Relaxed crystal structures

MgB2C4 (C2/c), relaxed in r2SCAN:
{"group": "C2/c", "cell": {"a": 7.88, "b": 4.563, "c": 9.141, "beta": 124.99}, "sites": [["Mg", "4a", 0, 0, 0], ["C", "4e", 0, 0.8384, 0.25], ["C", "4e", 0, 0.1569, 0.25], ["C", "8f", 0.1627, 0.6793, 0.2524], ["B", "8f", 0.3349, 0.8405, 0.2508]]}

MgB3C2N (C2/c), relaxed in r2SCAN:
{"group": "C2/c", "cell": {"a": 7.951, "b": 4.584, "c": 9.497, "beta": 127.96}, "sites": [["Mg", "4a", 0, 0, 0], ["B", "4e", 0, 0.8533, 0.25], ["N", "4e", 0, 0.1817, 0.25], ["C", "8f", 0.168, 0.6858, 0.2499], ["B", "8f", 0.34, 0.8498, 0.2525]]}

Mg3B6C8 (P63), relaxed in r2SCAN:
{"group": "P6_3", "cell": {"a": 7.081, "c": 7.574}, "sites": [["Mg", "6c", 0.1012, 0.3875, 0], ["C", "2b", "1/3", "2/3", 0.2563], ["C", "2b", "1/3", "2/3", 0.8065], ["C", "6c", 0.5166, 0.8935, 0.2507], ["C", "6c", 0.8123, 0.7584, 0.2474], ["B", "6c", 0.1841, 0.2384, 0.2448], ["B", "6c", 0.4749, 0.0938, 0.2663]]}

MgB2C3 (C2/c), relaxed in r2SCAN:
{"group": "C2/c", "cell": {"a": 13.35, "b": 4.602, "c": 7.842, "beta": 109.34}, "sites": [["Mg", "8f", 0.1398, 0.2511, 0.0054], ["C", "4e", 0, 0.5981, 0.25], ["C", "4e", 0, 0.9196, 0.25], ["C", "8f", 0.2048, 0.9421, 0.2738], ["C", "8f", 0.4053, 0.9409, 0.2531], ["B", "8f", 0.1961, 0.6106, 0.2423], ["B", "8f", 0.4, 0.6019, 0.237]]}

Mg3B6C8 (P21), relaxed in r2SCAN:
{"group": "P2_1", "cell": {"a": 7.085, "b": 7.512, "c": 7.084, "beta": 120.03}, "sites": [["Mg", "2a", 0.3891, 0, 0.1019], ["Mg", "2a", 0.7158, 0.0068, 0.6089], ["Mg", "2a", 0.8954, 0.0037, 0.2955], ["B", "2a", 0.6689, 0.2553, 0.3347], ["C", "2a", 0.3358, 0.3037, 0.6715], ["C", "2a", 0.9106, 0.2416, 0.5286], ["C", "2a", 0.6271, 0.2447, 0.0988], ["C", "2a", 0.4695, 0.2494, 0.3756], ["C", "2a", 0.7623, 0.2507, 0.8089], ["C", "2a", 0.0619, 0.2437, 0.2393], ["C", "2a", 0.1963, 0.2553, 0.9653], ["C", "2a", 0.241, 0.2477, 0.1914], ["B", "2a", 0.9573, 0.2465, 0.7703], ["B", "2a", 0.8194, 0.2424, 0.0478], ["B", "2a", 0.1035, 0.2598, 0.4795], ["B", "2a", 0.3873, 0.2668, 0.9131], ["B", "2a", 0.5215, 0.2654, 0.6194]]}

MgB2C3 (C2/c), relaxed in r2SCAN:
{"group": "C2/c", "cell": {"a": 13.296, "b": 4.642, "c": 9.188, "beta": 125.04}, "sites": [["Mg", "8f", 0.3213, 0.0014, -0.0043], ["C", "4e", 0, 0.3332, 0.25], ["C", "4e", 0, 0.6554, 0.25], ["C", "8f", 0.2041, 0.677, 0.2592], ["C", "8f", 0.3986, 0.6752, 0.2338], ["B", "8f", 0.1999, 0.3428, 0.2586], ["B", "8f", 0.4016, 0.3388, 0.2494]]}

Mg3B6C8 (C2/c), relaxed in r2SCAN:
{"group": "C2/c", "cell": {"a": 18.864, "b": 4.605, "c": 7.811, "beta": 109.63}, "sites": [["Mg", "4c", 0.25, 0.25, 0], ["Mg", "8f", 0.0987, 0.2507, 0.0094], ["C", "4e", 0, 0.6053, 0.25], ["C", "4e", 0, 0.9267, 0.25], ["C", "8f", 0.1458, 0.9503, 0.2812], ["C", "8f", 0.2906, 0.9498, 0.2745], ["C", "8f", 0.4327, 0.948, 0.251], ["B", "8f", 0.1395, 0.6178, 0.2447], ["B", "8f", 0.283, 0.6196, 0.2302], ["B", "8f", 0.4289, 0.6089, 0.2331]]}

Mg3B6C8 (P21/c), relaxed in r2SCAN:
{"group": "P2_1/c", "cell": {"a": 18.898, "b": 4.598, "c": 7.809, "beta": 109.77}, "sites": [["Mg", "2a", 0, 0, 0], ["Mg", "2d", 0.5, 0.5, 0], ["Mg", "4e", 0.3543, 0.4992, 0.0105], ["Mg", "4e", 0.2035, 0.5022, 0.0175], ["C", "4e", 0.8945, 0.3561, 0.243], ["C", "4e", 0.8951, 0.6755, 0.2426], ["C", "4e", 0.0381, 0.6971, 0.2565], ["C", "4e", 0.1727, 0.6985, 0.2573], ["C", "4e", 0.3146, 0.7026, 0.2344], ["C", "4e", 0.4592, 0.7054, 0.2227], ["C", "4e", 0.6041, 0.7047, 0.2133], ["C", "4e", 0.7494, 0.702, 0.2109], ["B", "4e", 0.0349, 0.3584, 0.2482], ["B", "4e", 0.1759, 0.3592, 0.2742], ["B", "4e", 0.3219, 0.3723, 0.2794], ["B", "4e", 0.4668, 0.374, 0.2712], ["B", "4e", 0.6117, 0.3732, 0.2612], ["B", "4e", 0.7553, 0.3691, 0.2467]]}

Mg3B6C8 (C2221), relaxed in r2SCAN:
{"group": "C222_1", "cell": {"a": 18.873, "b": 4.606, "c": 7.361}, "sites": [["Mg", "4a", 0.1335, 0, 0], ["Mg", "4a", 0.285, 0, 0], ["Mg", "4a", 0.4375, 0, 0], ["C", "4b", 0, 0.3515, 0.25], ["C", "4b", 0, 0.6744, 0.25], ["C", "8c", 0.1415, 0.6975, 0.2753], ["C", "8c", 0.2871, 0.6971, 0.2774], ["C", "8c", 0.4324, 0.695, 0.2557], ["B", "8c", 0.1403, 0.3649, 0.2398], ["B", "8c", 0.2858, 0.3667, 0.2327], ["B", "8c", 0.431, 0.3564, 0.239]]}
